Relaxed structures from a DFT study of SiHCl3 adsorbed on hydroxylated anatase TiO2(001), with 4.7 terminal OH per nm²

They can include metastable forms and reference structures, such as a clean host or a free molecule. Learned potentials proposed many of the starting structures, and made any amorphous part.

A slab (Cl3H13O78SiTi36), relaxed in r2SCAN+rVV10 with the first 63 atoms held:
131
Lattice="11.3252 0 0 0 11.3252 0 0 0 33" pbc="T T F"
H 8.209 0.358 5
H 1.219 0.565 5.51
H 5.074 3.08 5.616
O 7.602 0.597 5.709
H 11.316 2.146 5.725
O 0.296 0.587 5.818
O 3.492 0.589 5.821
H 3.692 1.567 5.768
H 7.426 2.144 5.76
O 11.254 3.138 5.788
O 4.137 3.077 5.883
O 7.269 3.125 5.881
O 0.017 5.879 6.621
O 3.733 5.895 6.627
O 7.56 5.909 6.598
O 11.28 9.149 6.622
O 3.805 9.166 6.598
O 7.571 9.197 6.658
Ti 11.31 4.165 7.205
Ti 3.755 10.856 7.22
Ti 7.536 10.867 7.233
Ti 3.772 4.221 7.28
Ti 7.527 4.213 7.252
Ti 11.322 10.812 7.269
Ti -0.001 7.499 7.414
Ti 3.772 7.538 7.405
Ti 7.549 7.511 7.417
O 9.453 11.131 7.65
O 5.666 11.151 7.643
O 1.909 3.917 7.657
O 9.411 4.004 7.693
O 5.644 4.198 7.778
O 5.663 7.532 7.775
O 9.434 7.519 7.785
O 1.884 7.566 7.78
O 1.871 10.9 7.752
O 3.765 3.738 9.233
O 7.541 3.722 9.218
O 11.323 3.737 9.187
O 7.551 11.246 9.197
O 11.315 11.25 9.237
O 3.781 11.277 9.204
O 3.774 7.502 9.328
O 7.546 7.479 9.333
O 11.324 7.494 9.337
Ti 1.874 3.714 9.639
Ti 9.431 3.734 9.633
Ti 5.655 11.305 9.639
Ti 9.438 11.298 9.65
Ti 5.659 3.75 9.663
Ti 1.887 7.501 9.727
Ti 5.658 7.518 9.728
Ti 9.437 7.51 9.728
Ti 1.89 11.271 9.658
O 1.877 1.839 10.058
O 5.665 1.846 10.059
O 9.434 1.844 10.06
O 1.883 5.615 10.093
O 5.657 5.631 10.125
O 9.435 5.617 10.103
O 1.894 9.389 10.119
O 5.66 9.404 10.093
O 9.427 9.398 10.096
O 1.898 11.267 11.62
O 1.871 3.722 11.675
O 9.474 3.748 11.669
O 5.611 3.75 11.673
O 1.884 7.499 11.702
O 5.631 7.515 11.68
O 9.463 7.504 11.669
O 5.697 11.294 11.653
O 9.404 11.289 11.652
Ti 5.704 9.421 12.043
Ti 9.423 9.42 12.036
Ti 1.889 1.815 12.075
Ti 5.674 1.872 12.096
Ti 9.418 1.88 12.092
Ti 1.864 5.575 12.111
Ti 5.594 5.617 12.095
Ti 9.474 5.619 12.101
Ti 1.894 9.401 12.051
O 7.549 1.928 12.434
O 7.559 9.326 12.432
O 0.001 9.42 12.444
O 0.002 1.798 12.482
O 3.769 1.821 12.502
O 3.746 5.639 12.544
O 7.527 5.606 12.527
O 3.798 9.442 12.452
O 11.317 5.624 12.572
O 1.877 1.412 13.968
O 5.707 9.268 14.021
O 9.422 9.264 13.989
O 1.898 9.444 14.008
O 9.473 1.793 14.058
O 5.639 1.853 14.057
O 1.879 5.744 14.107
O 5.645 5.843 14.073
O 9.393 5.952 14.056
Ti 3.802 9.418 14.346
Ti 11.316 1.396 14.444
Ti 7.522 5.707 14.409
Ti 0.004 9.386 14.357
Ti 7.577 9.472 14.402
Ti 3.763 1.434 14.479
Ti 7.53 1.714 14.506
Ti 3.723 6.059 14.526
O 7.517 11.235 14.461
Ti 11.299 6.057 14.57
O 7.708 3.84 14.714
O 3.729 7.731 15.091
O 11.22 11.047 15.094
O 3.894 11.06 15.1
O 0.043 7.757 15.166
O 7.518 7.542 15.317
H 7.893 3.736 15.666
O 0.375 2.522 15.85
O 3.451 2.493 15.87
H 3.622 3.47 15.997
H 11.297 4.04 16.027
O 3.866 5.016 16.037
O 11.172 5.031 15.986
H 1.319 2.519 16.099
O 7.577 1.878 16.326
H 4.628 5.187 16.614
Cl 8.064 9.811 16.836
H 7.608 1.132 16.935
Cl 7.014 5.365 16.994
Si 7.446 7.605 16.968
H 8.594 7.364 17.839
Cl 5.636 8.064 17.819

A slab (Cl3H13O78SiTi36), relaxed in r2SCAN+rVV10 with the first 63 atoms held:
131
Lattice="11.3252 0 0 0 11.3252 0 0 0 33" pbc="T T F"
H 8.209 0.358 5
H 1.219 0.565 5.51
H 5.074 3.08 5.616
O 7.602 0.597 5.709
H 11.316 2.146 5.725
O 0.296 0.587 5.818
O 3.492 0.589 5.821
H 3.692 1.567 5.768
H 7.426 2.144 5.76
O 11.254 3.138 5.788
O 4.137 3.077 5.883
O 7.269 3.125 5.881
O 0.017 5.879 6.621
O 3.733 5.895 6.627
O 7.56 5.909 6.598
O 11.28 9.149 6.622
O 3.805 9.166 6.598
O 7.571 9.197 6.658
Ti 11.31 4.165 7.205
Ti 3.755 10.856 7.22
Ti 7.536 10.867 7.233
Ti 3.772 4.221 7.28
Ti 7.527 4.213 7.252
Ti 11.322 10.812 7.269
Ti -0.001 7.499 7.414
Ti 3.772 7.538 7.405
Ti 7.549 7.511 7.417
O 9.453 11.131 7.65
O 5.666 11.151 7.643
O 1.909 3.917 7.657
O 9.411 4.004 7.693
O 5.644 4.198 7.778
O 5.663 7.532 7.775
O 9.434 7.519 7.785
O 1.884 7.566 7.78
O 1.871 10.9 7.752
O 3.765 3.738 9.233
O 7.541 3.722 9.218
O 11.323 3.737 9.187
O 7.551 11.246 9.197
O 11.315 11.25 9.237
O 3.781 11.277 9.204
O 3.774 7.502 9.328
O 7.546 7.479 9.333
O 11.324 7.494 9.337
Ti 1.874 3.714 9.639
Ti 9.431 3.734 9.633
Ti 5.655 11.305 9.639
Ti 9.438 11.298 9.65
Ti 5.659 3.75 9.663
Ti 1.887 7.501 9.727
Ti 5.658 7.518 9.728
Ti 9.437 7.51 9.728
Ti 1.89 11.271 9.658
O 1.877 1.839 10.058
O 5.665 1.846 10.059
O 9.434 1.844 10.06
O 1.883 5.615 10.093
O 5.657 5.631 10.125
O 9.435 5.617 10.103
O 1.894 9.389 10.119
O 5.66 9.404 10.093
O 9.427 9.398 10.096
O 5.653 11.279 11.604
O 1.934 3.734 11.651
O 5.665 3.728 11.696
O 9.368 3.74 11.661
O 1.9 7.495 11.684
O 5.654 7.524 11.697
O 9.42 7.503 11.677
O 1.843 11.29 11.671
O 9.469 11.293 11.656
Ti 5.659 9.415 12.04
Ti 9.461 9.417 12.042
Ti 5.653 1.821 12.083
Ti 1.861 1.863 12.106
Ti 9.449 1.877 12.099
Ti 1.947 5.599 12.078
Ti 5.665 5.588 12.111
Ti 9.369 5.607 12.087
Ti 1.846 9.411 12.051
O 11.318 9.341 12.438
O 3.758 9.445 12.445
O 7.555 9.421 12.443
O 3.768 1.817 12.511
O 7.544 1.787 12.494
O 11.311 1.945 12.467
O 0.002 5.554 12.481
O 3.786 5.64 12.533
O 7.533 5.643 12.553
O 5.664 1.445 13.98
O 9.448 5.847 14.048
O 1.854 9.311 14.018
O 9.459 9.292 14.008
O 5.655 9.452 13.998
O 1.892 1.829 14.066
O 9.395 1.854 14.082
O 1.893 5.805 14.056
O 5.647 5.771 14.095
Ti 0 5.68 14.347
Ti 3.759 9.432 14.341
Ti 7.554 9.39 14.35
Ti 11.314 9.486 14.418
Ti 3.773 1.444 14.488
Ti 7.552 1.41 14.461
Ti 3.798 6.064 14.523
O 11.296 11.25 14.546
Ti 11.322 1.729 14.552
Ti 7.543 6.047 14.563
O 11.293 3.866 14.899
O 0.01 7.516 15.121
O 3.789 7.734 15.085
O 7.507 7.753 15.139
O 3.674 11.066 15.106
O 7.649 11.058 15.089
O 4.055 2.505 15.883
O 7.16 2.505 15.891
H 11.237 3.754 15.863
H 3.885 3.476 16.033
H 7.52 4.033 16.037
O 7.617 5.026 15.982
H 6.217 2.495 16.14
O 3.705 5.045 16.053
O 11.32 1.862 16.384
H 0.109 5.694 16.42
Si 0.049 7.207 16.746
H 3.217 5.417 16.803
Cl 0.03 9.575 16.889
H 11.306 1.09 16.959
Cl 1.82 7.15 17.818
Cl 9.68 7.069 17.869

A slab (Cl3H13O78SiTi36), relaxed in r2SCAN+rVV10 with the first 63 atoms held:
131
Lattice="11.3252 0 0 0 11.3252 0 0 0 33" pbc="T T F"
H 8.209 0.358 5
H 1.219 0.565 5.51
H 5.074 3.08 5.616
O 7.602 0.597 5.709
H 11.316 2.146 5.725
O 0.296 0.587 5.818
O 3.492 0.589 5.821
H 3.692 1.567 5.768
H 7.426 2.144 5.76
O 11.254 3.138 5.788
O 4.137 3.077 5.883
O 7.269 3.125 5.881
O 0.017 5.879 6.621
O 3.733 5.895 6.627
O 7.56 5.909 6.598
O 11.28 9.149 6.622
O 3.805 9.166 6.598
O 7.571 9.197 6.658
Ti 11.31 4.165 7.205
Ti 3.755 10.856 7.22
Ti 7.536 10.867 7.233
Ti 3.772 4.221 7.28
Ti 7.527 4.213 7.252
Ti 11.322 10.812 7.269
Ti -0.001 7.499 7.414
Ti 3.772 7.538 7.405
Ti 7.549 7.511 7.417
O 9.453 11.131 7.65
O 5.666 11.151 7.643
O 1.909 3.917 7.657
O 9.411 4.004 7.693
O 5.644 4.198 7.778
O 5.663 7.532 7.775
O 9.434 7.519 7.785
O 1.884 7.566 7.78
O 1.871 10.9 7.752
O 3.765 3.738 9.233
O 7.541 3.722 9.218
O 11.323 3.737 9.187
O 7.551 11.246 9.197
O 11.315 11.25 9.237
O 3.781 11.277 9.204
O 3.774 7.502 9.328
O 7.546 7.479 9.333
O 11.324 7.494 9.337
Ti 1.874 3.714 9.639
Ti 9.431 3.734 9.633
Ti 5.655 11.305 9.639
Ti 9.438 11.298 9.65
Ti 5.659 3.75 9.663
Ti 1.887 7.501 9.727
Ti 5.658 7.518 9.728
Ti 9.437 7.51 9.728
Ti 1.89 11.271 9.658
O 1.877 1.839 10.058
O 5.665 1.846 10.059
O 9.434 1.844 10.06
O 1.883 5.615 10.093
O 5.657 5.631 10.125
O 9.435 5.617 10.103
O 1.894 9.389 10.119
O 5.66 9.404 10.093
O 9.427 9.398 10.096
O 5.658 11.28 11.603
O 1.908 3.742 11.66
O 5.663 3.732 11.697
O 9.381 3.747 11.66
O 1.913 7.494 11.677
O 5.655 7.524 11.698
O 9.408 7.5 11.677
O 1.854 11.284 11.665
O 9.47 11.287 11.657
Ti 1.863 9.41 12.046
Ti 5.67 9.418 12.041
Ti 9.475 9.414 12.043
Ti 5.655 1.827 12.076
Ti 1.861 1.861 12.097
Ti 9.449 1.88 12.083
Ti 1.92 5.607 12.093
Ti 5.654 5.595 12.121
Ti 9.371 5.61 12.097
O 11.308 1.924 12.426
O 0.005 9.313 12.434
O 3.772 9.444 12.445
O 7.569 9.425 12.444
O 3.775 1.829 12.498
O 7.545 1.79 12.483
O 11.312 5.609 12.536
O 3.764 5.633 12.553
O 7.529 5.636 12.567
O 5.667 1.438 13.975
O 1.895 1.746 14.034
O 9.477 9.238 14.017
O 1.872 9.277 14.001
O 5.67 9.46 13.997
O 9.392 1.889 14.068
O 5.628 5.819 14.089
O 9.437 5.827 14.076
O 1.875 5.886 14.084
Ti 3.777 9.431 14.345
Ti 7.574 9.393 14.346
Ti 7.555 1.418 14.447
Ti 11.293 5.69 14.425
Ti 0.016 9.465 14.413
O 11.236 11.226 14.441
Ti 3.77 1.429 14.466
Ti 11.304 1.703 14.503
Ti 3.759 6.096 14.529
Ti 7.518 6.056 14.572
O 0.15 3.816 14.708
O 3.823 7.754 15.133
O 7.489 7.758 15.142
O 3.686 11.057 15.111
O 7.681 11.066 15.071
O 11.313 7.531 15.311
H 0.366 3.71 15.653
O 4.013 2.51 15.853
O 7.162 2.517 15.876
H 3.846 3.483 15.988
O 7.536 5.061 16.017
H 6.219 2.497 16.117
H 7.499 4.065 16.057
O 3.707 5.062 16.064
O 0.051 1.846 16.321
H 4.169 5.39 16.843
Cl 0.518 9.827 16.813
H 0.111 1.085 16.91
Cl 10.921 5.357 16.993
Si 11.269 7.556 16.967
H 1.138 7.41 17.799
Cl 9.493 8.017 17.869

A slab (Cl3H13O78SiTi36), relaxed in r2SCAN+rVV10 with the first 63 atoms held:
131
Lattice="11.3252 0 0 0 11.3252 0 0 0 33" pbc="T T F"
H 8.209 0.358 5
H 1.219 0.565 5.51
H 5.074 3.08 5.616
O 7.602 0.597 5.709
H 11.316 2.146 5.725
O 0.296 0.587 5.818
O 3.492 0.589 5.821
H 3.692 1.567 5.768
H 7.426 2.144 5.76
O 11.254 3.138 5.788
O 4.137 3.077 5.883
O 7.269 3.125 5.881
O 0.017 5.879 6.621
O 3.733 5.895 6.627
O 7.56 5.909 6.598
O 11.28 9.149 6.622
O 3.805 9.166 6.598
O 7.571 9.197 6.658
Ti 11.31 4.165 7.205
Ti 3.755 10.856 7.22
Ti 7.536 10.867 7.233
Ti 3.772 4.221 7.28
Ti 7.527 4.213 7.252
Ti 11.322 10.812 7.269
Ti -0.001 7.499 7.414
Ti 3.772 7.538 7.405
Ti 7.549 7.511 7.417
O 9.453 11.131 7.65
O 5.666 11.151 7.643
O 1.909 3.917 7.657
O 9.411 4.004 7.693
O 5.644 4.198 7.778
O 5.663 7.532 7.775
O 9.434 7.519 7.785
O 1.884 7.566 7.78
O 1.871 10.9 7.752
O 3.765 3.738 9.233
O 7.541 3.722 9.218
O 11.323 3.737 9.187
O 7.551 11.246 9.197
O 11.315 11.25 9.237
O 3.781 11.277 9.204
O 3.774 7.502 9.328
O 7.546 7.479 9.333
O 11.324 7.494 9.337
Ti 1.874 3.714 9.639
Ti 9.431 3.734 9.633
Ti 5.655 11.305 9.639
Ti 9.438 11.298 9.65
Ti 5.659 3.75 9.663
Ti 1.887 7.501 9.727
Ti 5.658 7.518 9.728
Ti 9.437 7.51 9.728
Ti 1.89 11.271 9.658
O 1.877 1.839 10.058
O 5.665 1.846 10.059
O 9.434 1.844 10.06
O 1.883 5.615 10.093
O 5.657 5.631 10.125
O 9.435 5.617 10.103
O 1.894 9.389 10.119
O 5.66 9.404 10.093
O 9.427 9.398 10.096
O 5.644 11.286 11.605
O 9.44 11.295 11.638
O 1.874 3.721 11.671
O 5.667 3.721 11.694
O 9.429 3.724 11.679
O 1.885 7.512 11.673
O 5.661 7.517 11.699
O 9.428 7.508 11.687
O 1.884 11.294 11.655
Ti 1.884 9.413 12.04
Ti 5.655 9.409 12.032
Ti 9.427 9.414 12.029
Ti 5.652 1.828 12.08
Ti 1.887 1.859 12.105
Ti 9.431 1.866 12.096
Ti 1.882 5.61 12.096
Ti 5.669 5.588 12.125
Ti 9.433 5.601 12.127
O 3.768 9.411 12.438
O 7.542 9.415 12.425
O 11.32 9.385 12.428
O 3.764 1.843 12.533
O 7.551 1.812 12.508
O 11.316 1.813 12.546
O 3.779 5.618 12.528
O 11.323 5.594 12.538
O 7.542 5.617 12.576
O 5.667 1.425 13.973
O 1.897 6.016 13.991
O 1.876 9.438 13.995
O 9.431 9.414 13.973
O 5.658 9.473 13.983
O 1.884 1.703 14.089
O 9.412 1.713 14.093
O 5.633 5.786 14.116
O 9.453 5.868 14.069
Ti 7.543 9.405 14.349
Ti 11.314 9.403 14.341
Ti 3.77 9.434 14.357
Ti 0.004 1.438 14.511
Ti 3.789 1.416 14.515
Ti 7.541 1.389 14.475
Ti 0.013 6.082 14.508
Ti 3.773 6.098 14.482
Ti 7.557 6.055 14.56
O 3.8 7.778 15.115
O 7.525 7.773 15.128
O 11.322 7.785 15.13
O 7.594 11.055 15.139
O 11.28 11.098 15.093
O 3.733 11.061 15.169
O 4.086 2.499 15.893
O 7.17 2.516 15.884
O 0.241 5.029 15.912
O 3.426 4.974 15.907
O 11.312 2.489 16.029
H 3.862 3.474 15.965
H 0.109 4.043 16.022
H 7.535 4.066 16.048
O 7.617 5.056 16.002
H 6.223 2.521 16.126
H 2.491 4.978 16.177
H 10.8 2.169 16.787
Cl 9.521 9.076 17.535
Cl 9.181 1.001 18.088
Cl 0.864 10.926 18.291
Si 10.209 10.641 18.623
H 9.977 10.389 20.048
